Relaxed structures: Fm-3m LaTe(100) on Im-3m W(100)

1 cell of LaTe(100) on 2 of W(100), with [01-1] along [01-1]; the film is strained by −2.3% and −2.3% in the plane and +0.7% along its normal. The learned potential PET-MAD placed the film on the substrate, for up to three pairs of terminations. DFT then relaxed up to 6 Å on each side of the interface, with the rest of the substrate held and the rest of the film rigid, and the same atoms of each slab alone.

The interface (4 La, 4 Te and 16 W atoms), relaxed in r2SCAN+rVV10:
24
Lattice="3.1589 3.1589 0 -3.1589 3.1589 0 0 0 36" pbc="T T F"
W -1.573 1.579 6.516
W -1.573 4.738 6.516
W -3.156 3.159 7.911
W 0.002 3.159 7.911
W -1.579 1.579 9.561
W 1.58 1.579 9.561
W 0 0 11.105
W 0 3.159 11.105
W -1.579 1.579 12.716
W 1.579 1.58 12.716
W 0 0 14.258
W 0 3.159 14.258
W -1.58 1.58 15.86
W 1.579 1.58 15.899
W 0 0 17.378
W 0 3.159 17.378
Te -1.58 1.58 19.187
La 1.579 1.58 19.729
La -1.58 1.581 22.795
Te 1.579 1.581 22.962
Te -1.58 1.581 25.988
La 1.579 1.582 26.187
La -1.583 1.59 29.084
Te 1.576 1.589 29.55

The strained slab of Fm-3m LaTe(100) alone (4 La and 4 Te atoms), relaxed in r2SCAN+rVV10:
8
Lattice="3.1589 3.1589 0 -3.1589 3.1589 0 0 0 24" pbc="T T F"
Te -1.577 1.593 6.879
La 1.582 1.593 7.424
La -1.575 1.587 10.248
Te 1.584 1.587 10.534
Te -1.576 1.582 13.537
La 1.582 1.583 13.736
La -1.58 1.591 16.633
Te 1.58 1.59 17.1
